Relaxed structures: Os(0001) on LaOCl(001) (matlockite structure)

The metal film is strained to fit the substrate, and the learned potential PET-MAD placed it. DFT then relaxed the substrate's upper half and the film's two nearest planes, with the rest of the film rigid.

The substrate's slab alone (24 Cl, 24 La and 24 O atoms), relaxed in r2SCAN+rVV10:
72
Lattice="-8.203 0 0 -4.1015 -12.3046 0 0 0 31.9372" pbc="T T F"
Cl -10.255 -8.204 5.5
Cl -6.153 -8.204 5.5
Cl -6.153 -4.103 5.5
Cl -2.052 -4.103 5.5
Cl -6.153 -0.001 5.5
Cl -2.052 -0.001 5.5
La -8.204 -10.255 6.896
La -4.103 -10.255 6.896
La -8.204 -6.153 6.896
La -4.103 -6.153 6.896
La -8.204 -2.052 6.896
La -4.103 -2.052 6.896
O -10.256 -10.255 8.108
O -6.154 -10.255 8.108
O -8.205 -8.204 8.108
O -4.103 -8.204 8.108
O -6.154 -6.153 8.108
O -2.052 -6.153 8.108
O -8.205 -4.103 8.108
O -4.103 -4.103 8.108
O -6.154 -2.052 8.108
O -2.053 -2.052 8.108
O -4.103 -0.001 8.108
O -0.002 -0.001 8.108
La -10.255 -8.204 9.319
La -6.154 -8.204 9.319
La -6.154 -4.103 9.319
La -2.052 -4.103 9.319
La -6.154 -0.001 9.319
La -2.052 -0.001 9.319
Cl -8.203 -10.254 10.651
Cl -4.101 -10.254 10.651
Cl -8.203 -6.152 10.651
Cl -4.101 -6.152 10.651
Cl -8.203 -2.051 10.651
Cl -4.101 -2.051 10.651
Cl -10.254 -8.203 12.461
Cl -6.152 -8.203 12.461
Cl -6.152 -4.101 12.461
Cl -2.051 -4.101 12.461
Cl -6.152 0 12.461
Cl -2.051 0 12.461
La -8.204 -10.254 13.79
La -4.103 -10.254 13.79
La -8.204 -6.153 13.79
La -4.103 -6.153 13.79
La -8.204 -2.051 13.79
La -4.103 -2.051 13.79
O -10.256 -10.255 15.001
O -6.154 -10.255 15.001
O -8.205 -8.204 15
O -4.103 -8.204 15
O -6.154 -6.153 15.001
O -2.053 -6.153 15.001
O -8.205 -4.102 15
O -4.103 -4.102 15
O -6.154 -2.052 15.001
O -2.053 -2.052 15.001
O -4.103 -0.001 15
O -0.002 -0.001 15
La -10.255 -8.204 16.211
La -6.154 -8.204 16.211
La -6.154 -4.103 16.211
La -2.052 -4.103 16.211
La -6.154 -0.001 16.211
La -2.052 -0.001 16.211
Cl -8.204 -10.255 17.608
Cl -4.103 -10.255 17.608
Cl -8.204 -6.153 17.608
Cl -4.103 -6.153 17.608
Cl -8.204 -2.052 17.608
Cl -4.103 -2.052 17.608

The strained film alone (60 Os atoms), relaxed in r2SCAN+rVV10:
60
Lattice="-8.203 0 0 -4.1015 -12.3046 0 0 0 31.9372" pbc="T T F"
Os -9.664 -11.765 20.036
Os -6.929 -11.765 20.036
Os -4.195 -11.765 20.036
Os -11.031 -9.304 20.036
Os -8.297 -9.304 20.036
Os -5.562 -9.304 20.036
Os -9.664 -6.843 20.036
Os -6.929 -6.843 20.036
Os -4.195 -6.843 20.036
Os -8.296 -4.382 20.036
Os -5.562 -4.382 20.036
Os -2.828 -4.382 20.036
Os -6.929 -1.921 20.035
Os -4.195 -1.921 20.036
Os -1.461 -1.921 20.036
Os -11.031 -10.93 22.095
Os -8.297 -10.93 22.095
Os -5.562 -10.93 22.095
Os -9.664 -8.469 22.095
Os -6.929 -8.469 22.095
Os -4.195 -8.469 22.095
Os -8.297 -6.008 22.095
Os -5.562 -6.008 22.095
Os -2.828 -6.008 22.095
Os -6.929 -3.547 22.095
Os -4.195 -3.547 22.095
Os -1.461 -3.547 22.095
Os -8.297 -1.086 22.095
Os -5.562 -1.086 22.095
Os -2.828 -1.086 22.095
Os -9.661 -11.764 24.213
Os -6.927 -11.764 24.213
Os -4.192 -11.764 24.213
Os -11.028 -9.302 24.213
Os -8.294 -9.302 24.213
Os -5.559 -9.302 24.213
Os -9.661 -6.842 24.213
Os -6.927 -6.842 24.213
Os -4.192 -6.842 24.213
Os -8.294 -4.381 24.213
Os -5.559 -4.381 24.213
Os -2.825 -4.381 24.213
Os -6.927 -1.92 24.213
Os -4.192 -1.92 24.213
Os -1.458 -1.92 24.213
Os -11.028 -10.943 26.369
Os -8.294 -10.943 26.369
Os -5.559 -10.943 26.369
Os -9.661 -8.482 26.369
Os -6.927 -8.482 26.369
Os -4.192 -8.482 26.369
Os -8.294 -6.021 26.369
Os -5.559 -6.021 26.369
Os -2.825 -6.021 26.369
Os -6.927 -3.56 26.369
Os -4.192 -3.56 26.369
Os -1.458 -3.56 26.369
Os -8.294 -1.099 26.369
Os -5.559 -1.099 26.369
Os -2.825 -1.099 26.369
